Relaxed structures: LaMnNP

In LaMnNP, the spins of the Mn atoms were started parallel, alternating in sign from one plane of Mn to the next, or absent. Indices refer to the conventional cell of the ordered crystal (P4/nmm). The atoms, the lattice and the sizes of the moments relaxed in each state.

LaMnNP (P4/nmm), spins ferromagnetic, relaxed in PBEsol (our DFT code):
{"group": "P4/nmm", "origin": 2, "cell": {"a": 3.766, "c": 8.177}, "sites": [["La", "2c", 0.25, 0.25, 0.6657], ["Mn", "2a", 0.25, 0.75, 0], ["N", "2c", 0.25, 0.25, 0.362], ["P", "2c", 0.25, 0.25, 0.1507]]}

LaMnNP (P4/nmm), spins ferromagnetic, relaxed in r2SCAN (VASP) (doubtful):
{"group": "P4/nmm", "origin": 2, "cell": {"a": 3.784, "c": 8.344}, "sites": [["La", "2c", 0.25, 0.25, 0.6648], ["Mn", "2a", 0.25, 0.75, 0], ["N", "2c", 0.25, 0.25, 0.3633], ["P", "2c", 0.25, 0.25, 0.1564]]}

LaMnNP (P4/nmm), spins ferromagnetic, relaxed in HSE06 (our DFT code) (doubtful):
{"group": "P4/nmm", "origin": 2, "cell": {"a": 3.769, "c": 8.37}, "sites": [["La", "2c", 0.25, 0.25, 0.6651], ["Mn", "2a", 0.25, 0.75, 0], ["N", "2c", 0.25, 0.25, 0.3647], ["P", "2c", 0.25, 0.25, 0.1593]]}

LaMnNP (P4/nmm), spins alternating (001) planes, relaxed in PBEsol (our DFT code):
{"group": "P4/nmm", "origin": 2, "cell": {"a": 3.767, "c": 8.175}, "sites": [["La", "2c", 0.25, 0.25, 0.666], ["Mn", "2a", 0.25, 0.75, 0], ["N", "2c", 0.25, 0.25, 0.3617], ["P", "2c", 0.25, 0.25, 0.1502]]}

LaMnNP (P4/nmm), spins alternating (001) planes, relaxed in r2SCAN (VASP):
{"group": "P4/nmm", "origin": 2, "cell": {"a": 3.783, "c": 8.352}, "sites": [["La", "2c", 0.25, 0.25, 0.6649], ["Mn", "2a", 0.25, 0.75, 0], ["N", "2c", 0.25, 0.25, 0.3634], ["P", "2c", 0.25, 0.25, 0.1566]]}

LaMnNP (P4/nmm), spins alternating (001) planes, relaxed in HSE06 (our DFT code):
{"group": "P4/nmm", "origin": 2, "cell": {"a": 3.769, "c": 8.372}, "sites": [["La", "2c", 0.25, 0.25, 0.6652], ["Mn", "2a", 0.25, 0.75, 0], ["N", "2c", 0.25, 0.25, 0.3648], ["P", "2c", 0.25, 0.25, 0.1594]]}

LaMnNP (started in P4/nmm), spins alternating (110) planes, relaxed in PBEsol (our DFT code):
{"group": "Cmme", "cell": {"a": 5.351, "b": 5.359, "c": 8.042}, "sites": [["La", "4g", 0, 0.25, 0.3324], ["Mn", "4a", 0.25, 0, 0], ["N", "4g", 0, 0.25, 0.6413], ["P", "4g", 0, 0.25, 0.8569]]}

LaMnNP (started in P4/nmm), spins alternating (110) planes, relaxed in HSE06 (our DFT code):
{"group": "Cmme", "cell": {"a": 5.474, "b": 5.48, "c": 8.474}, "sites": [["La", "4g", 0, 0.25, 0.6589], ["Mn", "4a", 0.25, 0, 0], ["N", "4g", 0, 0.25, 0.3723], ["P", "4g", 0, 0.25, 0.1689]]}

LaMnNP (P4/nmm), no spin, relaxed in PBEsol (our DFT code):
{"group": "P4/nmm", "origin": 2, "cell": {"a": 3.789, "c": 8.022}, "sites": [["La", "2c", 0.25, 0.25, 0.6678], ["Mn", "2a", 0.25, 0.75, 0], ["N", "2c", 0.25, 0.25, 0.3583], ["P", "2c", 0.25, 0.25, 0.1422]]}

LaMnNP (P4/nmm), no spin, relaxed in r2SCAN (VASP):
{"group": "P4/nmm", "origin": 2, "cell": {"a": 3.818, "c": 8.066}, "sites": [["La", "2c", 0.25, 0.25, 0.6681], ["Mn", "2a", 0.25, 0.75, 0], ["N", "2c", 0.25, 0.25, 0.3561], ["P", "2c", 0.25, 0.25, 0.1406]]}

LaMnNP (P4/nmm), no spin, relaxed in HSE06 (our DFT code):
{"group": "P4/nmm", "origin": 2, "cell": {"a": 3.793, "c": 8.083}, "sites": [["La", "2c", 0.25, 0.25, 0.6679], ["Mn", "2a", 0.25, 0.75, 0], ["N", "2c", 0.25, 0.25, 0.3563], ["P", "2c", 0.25, 0.25, 0.1427]]}
